Relaxed structures from a DFT study of Pt(CH2)(CH3)(CO)2 adsorbed on Si-terminated PtSi(011) (axes b < a < c)

They can include metastable forms and reference structures, such as a clean host or a free molecule. Learned potentials proposed many of the starting structures, and made any amorphous part.

A slab (C4H5O2Pt49Si48), relaxed in rev-vdW-DF2 with the first 48 atoms held:
108
Lattice="13.2958 0 0 -5.9615 11.8844 0 0 0 25" pbc="T T F"
Si 6.135 1.099 6
Si 12.101 1.52 6
Si 1.321 4.07 6
Si 7.286 4.491 6
Si -3.494 7.041 6
Si 2.472 7.462 6
Si 4.988 10.012 6
Si -2.342 10.433 6
Pt 3.877 0.831 6.859
Pt 8.06 2.352 6.859
Pt -0.938 3.802 6.859
Pt 3.245 5.323 6.859
Pt 7.544 6.773 6.859
Pt -1.569 8.294 6.859
Pt 2.729 9.744 6.859
Pt 6.912 11.265 6.859
Pt 10.164 0.376 7.21
Pt 1.167 1.826 7.21
Pt 5.35 3.347 7.21
Pt 9.648 4.797 7.21
Pt 0.535 6.318 7.21
Pt 4.834 7.768 7.21
Pt -4.279 9.289 7.21
Pt 0.019 10.739 7.21
Si 7.906 0.108 8.069
Si 10.422 2.658 8.069
Si 3.091 3.079 8.069
Si 5.607 5.629 8.069
Si -1.723 6.051 8.069
Si 0.793 8.601 8.069
Si 6.758 9.022 8.069
Si -4.021 11.572 8.069
Si 4.608 0.151 9.099
Si 7.124 2.701 9.099
Si -0.206 3.122 9.099
Si 2.31 5.672 9.099
Si 8.275 6.093 9.099
Si -2.505 8.643 9.099
Si 3.461 9.065 9.099
Si 5.977 11.615 9.099
Pt 0.567 0.984 9.958
Pt 4.866 2.433 9.958
Pt 9.049 3.955 9.958
Pt 0.051 5.405 9.958
Pt 4.234 6.926 9.958
Pt 8.533 8.376 9.958
Pt -0.58 9.897 9.958
Pt 3.719 11.347 9.958
Pt -3.256 10.888 10.249
Pt 6.953 0.47 10.267
Pt 11.174 1.97 10.263
Pt 2.135 3.441 10.274
Pt 6.361 4.941 10.269
Pt -2.677 6.411 10.262
Pt 1.549 7.911 10.264
Pt 5.793 9.378 10.257
Si 2.848 1.304 11.122
Si 8.94 1.643 11.114
Si -1.969 4.271 11.126
Si 4.128 4.611 11.126
Si 6.508 7.24 11.122
Si -0.681 7.576 11.12
Si 1.698 10.21 11.122
Si 7.781 10.57 11.066
Si -0.436 1.239 12.284
Si 5.53 1.643 12.288
Si 8.051 4.195 12.289
Si 0.728 4.603 12.298
Si 3.253 7.155 12.301
Si 9.214 7.559 12.294
Si -1.567 10.132 12.277
Si 4.384 10.535 12.282
Pt -3.912 9.879 12.937
Pt 10.534 0.971 13.028
Pt 5.731 3.95 13.046
Pt 0.922 6.917 13.044
Pt 0.401 11.341 13.048
Pt 1.537 2.41 13.094
Pt 10.029 5.388 13.063
Pt 5.235 8.353 13.102
Pt 3.578 0.423 13.2
Pt 7.835 1.899 13.197
Pt -1.238 3.396 13.209
Pt 3.026 4.856 13.214
Pt 7.256 6.384 13.215
Pt -1.781 7.833 13.204
Pt 2.444 9.329 13.201
Pt 6.68 10.824 13.157
Si 1.308 0.088 14.109
Si 2.663 11.627 14.144
Si 3.825 2.707 14.181
Si 9.779 3.123 14.171
Si -0.985 5.685 14.175
Si 4.969 6.103 14.157
Si 7.515 8.721 14.151
Si 0.159 9.08 14.16
C 7.792 8.911 15.992
H -2.97 9.977 15.969
H 8.726 8.432 16.32
Pt -5.41 11.027 16.401
H 6.957 8.445 16.54
C 5.918 11.003 16.492
C -3.348 10.651 16.748
O 4.795 10.928 16.706
H -2.736 11.562 16.75
C 0.87 0.916 17.094
O 1.144 1.933 17.543
H -3.283 10.161 17.73

A slab (C4H5O2Pt49Si48), relaxed in rev-vdW-DF2 with the first 48 atoms held:
108
Lattice="13.2958 0 0 -5.9615 11.8844 0 0 0 25" pbc="T T F"
Si 6.135 1.099 6
Si 12.101 1.52 6
Si 1.321 4.07 6
Si 7.286 4.491 6
Si -3.494 7.041 6
Si 2.472 7.462 6
Si 4.988 10.012 6
Si -2.342 10.433 6
Pt 3.877 0.831 6.859
Pt 8.06 2.352 6.859
Pt -0.938 3.802 6.859
Pt 3.245 5.323 6.859
Pt 7.544 6.773 6.859
Pt -1.569 8.294 6.859
Pt 2.729 9.744 6.859
Pt 6.912 11.265 6.859
Pt 10.164 0.376 7.21
Pt 1.167 1.826 7.21
Pt 5.35 3.347 7.21
Pt 9.648 4.797 7.21
Pt 0.535 6.318 7.21
Pt 4.834 7.768 7.21
Pt -4.279 9.289 7.21
Pt 0.019 10.739 7.21
Si 7.906 0.108 8.069
Si 10.422 2.658 8.069
Si 3.091 3.079 8.069
Si 5.607 5.629 8.069
Si -1.723 6.051 8.069
Si 0.793 8.601 8.069
Si 6.758 9.022 8.069
Si -4.021 11.572 8.069
Si 4.608 0.151 9.099
Si 7.124 2.701 9.099
Si -0.206 3.122 9.099
Si 2.31 5.672 9.099
Si 8.275 6.093 9.099
Si -2.505 8.643 9.099
Si 3.461 9.065 9.099
Si 5.977 11.615 9.099
Pt 0.567 0.984 9.958
Pt 4.866 2.433 9.958
Pt 9.049 3.955 9.958
Pt 0.051 5.405 9.958
Pt 4.234 6.926 9.958
Pt 8.533 8.376 9.958
Pt -0.58 9.897 9.958
Pt 3.719 11.347 9.958
Pt 11.18 1.979 10.248
Pt 6.941 0.46 10.251
Pt 2.138 3.44 10.265
Pt 6.362 4.942 10.258
Pt -2.678 6.412 10.276
Pt 1.546 7.907 10.263
Pt 5.804 9.382 10.259
Pt -3.265 10.882 10.263
Si 2.848 1.297 11.118
Si 8.915 1.663 11.097
Si -1.962 4.273 11.127
Si 4.125 4.615 11.108
Si 6.513 7.243 11.119
Si -0.685 7.583 11.126
Si 1.699 10.205 11.117
Si 7.8 10.547 11.118
Si -0.419 1.223 12.272
Si 5.545 1.62 12.291
Si 8.05 4.205 12.29
Si 0.713 4.621 12.285
Si 3.236 7.172 12.287
Si 9.21 7.573 12.295
Si -1.564 10.123 12.298
Si 4.403 10.541 12.292
Pt 10.54 0.978 12.928
Pt 1.543 2.433 13.044
Pt 5.71 3.947 13.01
Pt 0.919 6.926 13.046
Pt -3.894 9.887 13.042
Pt 10.022 5.375 13.093
Pt 5.218 8.365 13.056
Pt 0.423 11.32 13.088
Pt 3.59 0.413 13.195
Pt 7.826 1.924 13.218
Pt -1.229 3.401 13.218
Pt 3.016 4.875 13.191
Pt 7.243 6.368 13.198
Pt -1.791 7.825 13.214
Pt 2.447 9.357 13.213
Pt 6.704 10.809 13.2
Si 3.806 2.716 14.119
Si 9.809 3.069 14.129
Si 0.154 9.075 14.148
Si 2.713 11.696 14.139
Si 1.31 0.168 14.158
Si -0.98 5.682 14.174
Si 4.959 6.105 14.161
Si 7.496 8.658 14.171
H 7.404 4.705 15.774
C 8.983 0.058 15.938
Pt 8.626 2.282 16.134
H 4.053 11.712 16.231
C 6.753 1.908 16.45
H 9.068 5.008 16.352
C 8.175 4.385 16.483
H 2.323 11.404 16.593
O 5.636 1.724 16.658
C 10.224 2.436 17.159
H 7.806 4.475 17.512
O 11.215 2.546 17.733

A slab (C4H5O2Pt49Si48), relaxed in rev-vdW-DF2 with the first 48 atoms held:
108
Lattice="13.2958 0 0 -5.9615 11.8844 0 0 0 25" pbc="T T F"
Si 6.135 1.099 6
Si 12.101 1.52 6
Si 1.321 4.07 6
Si 7.286 4.491 6
Si -3.494 7.041 6
Si 2.472 7.462 6
Si 4.988 10.012 6
Si -2.342 10.433 6
Pt 3.877 0.831 6.859
Pt 8.06 2.352 6.859
Pt -0.938 3.802 6.859
Pt 3.245 5.323 6.859
Pt 7.544 6.773 6.859
Pt -1.569 8.294 6.859
Pt 2.729 9.744 6.859
Pt 6.912 11.265 6.859
Pt 10.164 0.376 7.21
Pt 1.167 1.826 7.21
Pt 5.35 3.347 7.21
Pt 9.648 4.797 7.21
Pt 0.535 6.318 7.21
Pt 4.834 7.768 7.21
Pt -4.279 9.289 7.21
Pt 0.019 10.739 7.21
Si 7.906 0.108 8.069
Si 10.422 2.658 8.069
Si 3.091 3.079 8.069
Si 5.607 5.629 8.069
Si -1.723 6.051 8.069
Si 0.793 8.601 8.069
Si 6.758 9.022 8.069
Si -4.021 11.572 8.069
Si 4.608 0.151 9.099
Si 7.124 2.701 9.099
Si -0.206 3.122 9.099
Si 2.31 5.672 9.099
Si 8.275 6.093 9.099
Si -2.505 8.643 9.099
Si 3.461 9.065 9.099
Si 5.977 11.615 9.099
Pt 0.567 0.984 9.958
Pt 4.866 2.433 9.958
Pt 9.049 3.955 9.958
Pt 0.051 5.405 9.958
Pt 4.234 6.926 9.958
Pt 8.533 8.376 9.958
Pt -0.58 9.897 9.958
Pt 3.719 11.347 9.958
Pt 6.948 0.467 10.257
Pt 11.173 1.964 10.266
Pt 2.138 3.441 10.255
Pt 6.361 4.938 10.258
Pt -2.681 6.418 10.257
Pt 1.544 7.907 10.284
Pt 5.805 9.387 10.263
Pt -3.268 10.882 10.266
Si 2.847 1.299 11.117
Si 8.933 1.637 11.106
Si -1.944 4.266 11.09
Si 4.129 4.61 11.119
Si 6.504 7.242 11.122
Si -0.696 7.597 11.112
Si 1.694 10.213 11.13
Si 7.794 10.554 11.117
Si -0.445 1.212 12.279
Si 5.531 1.651 12.287
Si 8.036 4.207 12.294
Si 0.725 4.601 12.281
Si 3.219 7.163 12.294
Si 9.187 7.595 12.273
Si -1.584 10.149 12.29
Si 4.357 10.557 12.295
Pt 1.543 2.414 13.019
Pt 10.027 5.405 12.996
Pt 5.198 8.376 13.04
Pt -3.917 9.902 13.041
Pt 0.39 11.353 13.038
Pt 10.515 0.977 13.086
Pt 5.723 3.958 13.051
Pt 0.884 6.897 13.083
Pt 3.57 0.429 13.205
Pt 7.847 1.911 13.195
Pt -1.223 3.378 13.212
Pt 3.022 4.869 13.202
Pt 7.235 6.38 13.207
Pt -1.802 7.876 13.197
Pt 2.405 9.324 13.211
Pt 6.666 10.821 13.189
Si 9.801 3.19 14.127
Si -1.053 5.691 14.058
Si 1.284 0.159 14.166
Si 3.823 2.715 14.152
Si 4.955 6.12 14.17
Si 7.473 8.674 14.157
Si 0.133 9.093 14.181
Si 2.66 11.627 14.152
C 9.861 3.435 15.951
C -0.941 5.465 15.986
Pt -1.323 3.372 16.102
H 9.436 4.384 16.306
C 0.548 3.037 16.426
H 9.439 2.602 16.535
O 1.596 2.841 16.852
O -0.693 6.12 16.93
C 11.617 3.315 18.19
H 11.311 2.288 18.432
H 10.81 4.017 18.424
H -0.771 3.583 18.741

A slab (C4H5O2Pt49Si48), relaxed in rev-vdW-DF2 with the first 48 atoms held:
108
Lattice="13.2958 0 0 -5.9615 11.8844 0 0 0 25" pbc="T T F"
Si 6.135 1.099 6
Si 12.101 1.52 6
Si 1.321 4.07 6
Si 7.286 4.491 6
Si -3.494 7.041 6
Si 2.472 7.462 6
Si 4.988 10.012 6
Si -2.342 10.433 6
Pt 3.877 0.831 6.859
Pt 8.06 2.352 6.859
Pt -0.938 3.802 6.859
Pt 3.245 5.323 6.859
Pt 7.544 6.773 6.859
Pt -1.569 8.294 6.859
Pt 2.729 9.744 6.859
Pt 6.912 11.265 6.859
Pt 10.164 0.376 7.21
Pt 1.167 1.826 7.21
Pt 5.35 3.347 7.21
Pt 9.648 4.797 7.21
Pt 0.535 6.318 7.21
Pt 4.834 7.768 7.21
Pt -4.279 9.289 7.21
Pt 0.019 10.739 7.21
Si 7.906 0.108 8.069
Si 10.422 2.658 8.069
Si 3.091 3.079 8.069
Si 5.607 5.629 8.069
Si -1.723 6.051 8.069
Si 0.793 8.601 8.069
Si 6.758 9.022 8.069
Si -4.021 11.572 8.069
Si 4.608 0.151 9.099
Si 7.124 2.701 9.099
Si -0.206 3.122 9.099
Si 2.31 5.672 9.099
Si 8.275 6.093 9.099
Si -2.505 8.643 9.099
Si 3.461 9.065 9.099
Si 5.977 11.615 9.099
Pt 0.567 0.984 9.958
Pt 4.866 2.433 9.958
Pt 9.049 3.955 9.958
Pt 0.051 5.405 9.958
Pt 4.234 6.926 9.958
Pt 8.533 8.376 9.958
Pt -0.58 9.897 9.958
Pt 3.719 11.347 9.958
Pt 6.958 0.475 10.27
Pt 11.171 1.953 10.268
Pt 2.144 3.44 10.257
Pt 6.361 4.934 10.253
Pt -2.698 6.421 10.302
Pt 1.543 7.907 10.278
Pt 5.807 9.391 10.267
Pt -3.267 10.882 10.266
Si -1.956 4.274 11.027
Si 2.854 1.298 11.118
Si 8.947 1.631 11.134
Si 4.128 4.615 11.119
Si 6.504 7.243 11.114
Si -0.687 7.59 11.127
Si 1.702 10.216 11.125
Si 7.799 10.548 11.126
Si -0.416 1.185 12.266
Si 5.558 1.658 12.293
Si 8.053 4.204 12.285
Si 0.741 4.603 12.275
Si 3.222 7.17 12.297
Si 9.199 7.617 12.277
Si -1.555 10.158 12.297
Si 4.377 10.567 12.3
Pt 1.564 2.418 13.033
Pt -1.224 3.359 13.044
Pt 5.732 3.961 13.036
Pt 5.209 8.381 13.041
Pt -3.887 9.903 13.043
Pt 10.537 0.961 13.126
Pt 10.015 5.453 13.07
Pt 0.884 6.891 13.096
Pt 0.422 11.375 13.054
Pt 3.598 0.431 13.2
Pt 7.88 1.933 13.247
Pt 3.031 4.877 13.209
Pt 7.244 6.39 13.191
Pt -1.775 7.879 13.219
Pt 2.419 9.328 13.205
Pt 6.693 10.816 13.214
Si 9.89 3.169 14.131
Si -1.042 5.637 14.082
Si 1.313 0.171 14.165
Si 3.824 2.72 14.163
Si 4.958 6.135 14.162
Si 7.481 8.678 14.176
Si 0.149 9.103 14.175
Si 2.669 11.617 14.185
Pt 9.808 4.869 15.885
C -1.319 5.146 15.854
H -0.847 4.189 16.115
C 7.939 4.409 16.121
O 6.919 4.062 16.512
H -1.01 5.907 16.587
C 9.794 6.696 16.697
H 10.835 2.75 17.236
O -3.496 7.74 17.162
C 10.253 3.605 17.596
H 9.331 3.263 18.077
H 10.846 4.212 18.286

A slab (C4H5O2Pt49Si48), relaxed in rev-vdW-DF2 with the first 48 atoms held:
108
Lattice="13.2958 0 0 -5.9615 11.8844 0 0 0 25" pbc="T T F"
Si 6.135 1.099 6
Si 12.101 1.52 6
Si 1.321 4.07 6
Si 7.286 4.491 6
Si -3.494 7.041 6
Si 2.472 7.462 6
Si 4.988 10.012 6
Si -2.342 10.433 6
Pt 3.877 0.831 6.859
Pt 8.06 2.352 6.859
Pt -0.938 3.802 6.859
Pt 3.245 5.323 6.859
Pt 7.544 6.773 6.859
Pt -1.569 8.294 6.859
Pt 2.729 9.744 6.859
Pt 6.912 11.265 6.859
Pt 10.164 0.376 7.21
Pt 1.167 1.826 7.21
Pt 5.35 3.347 7.21
Pt 9.648 4.797 7.21
Pt 0.535 6.318 7.21
Pt 4.834 7.768 7.21
Pt -4.279 9.289 7.21
Pt 0.019 10.739 7.21
Si 7.906 0.108 8.069
Si 10.422 2.658 8.069
Si 3.091 3.079 8.069
Si 5.607 5.629 8.069
Si -1.723 6.051 8.069
Si 0.793 8.601 8.069
Si 6.758 9.022 8.069
Si -4.021 11.572 8.069
Si 4.608 0.151 9.099
Si 7.124 2.701 9.099
Si -0.206 3.122 9.099
Si 2.31 5.672 9.099
Si 8.275 6.093 9.099
Si -2.505 8.643 9.099
Si 3.461 9.065 9.099
Si 5.977 11.615 9.099
Pt 0.567 0.984 9.958
Pt 4.866 2.433 9.958
Pt 9.049 3.955 9.958
Pt 0.051 5.405 9.958
Pt 4.234 6.926 9.958
Pt 8.533 8.376 9.958
Pt -0.58 9.897 9.958
Pt 3.719 11.347 9.958
Pt 6.94 0.467 10.258
Pt 11.191 1.972 10.251
Pt 2.138 3.441 10.267
Pt 6.358 4.942 10.263
Pt -2.68 6.412 10.274
Pt 1.547 7.913 10.27
Pt 5.804 9.382 10.261
Pt -3.266 10.882 10.264
Si 2.845 1.298 11.124
Si 8.937 1.653 11.053
Si -1.968 4.275 11.123
Si 4.125 4.612 11.117
Si 6.512 7.242 11.125
Si -0.686 7.582 11.127
Si 1.693 10.212 11.12
Si 7.799 10.547 11.121
Si -0.42 1.219 12.28
Si 5.522 1.625 12.279
Si 8.042 4.208 12.279
Si 0.716 4.613 12.292
Si 3.233 7.165 12.29
Si 9.207 7.574 12.299
Si -1.565 10.126 12.3
Si 4.392 10.535 12.3
Pt 10.531 0.968 12.958
Pt 5.719 3.943 13.031
Pt 0.913 6.92 13.047
Pt -3.897 9.889 13.042
Pt 7.827 1.903 13.12
Pt 1.549 2.426 13.05
Pt 10.014 5.379 13.091
Pt 5.211 8.362 13.064
Pt 0.415 11.324 13.1
Pt 3.59 0.418 13.202
Pt -1.24 3.39 13.198
Pt 3.02 4.867 13.201
Pt 7.241 6.367 13.207
Pt -1.791 7.825 13.213
Pt 2.436 9.355 13.213
Pt 6.695 10.807 13.204
Si 9.773 3.062 14.114
Si 1.306 0.166 14.154
Si 3.817 2.714 14.17
Si -0.995 5.675 14.184
Si 4.962 6.093 14.167
Si 7.491 8.658 14.174
Si 0.15 9.074 14.156
Si 2.681 11.698 14.154
C 2.987 11.834 15.999
H 6.694 1.369 16.051
H 6.79 3.13 16.305
H 3.84 11.202 16.288
Pt 9.282 2.018 16.492
H 2.1 11.482 16.549
C 7.169 2.158 16.647
C 11.177 1.558 16.682
O 12.25 1.214 16.873
C 9.296 3.828 17.175
O 9.235 4.892 17.593
H 6.907 2.021 17.707
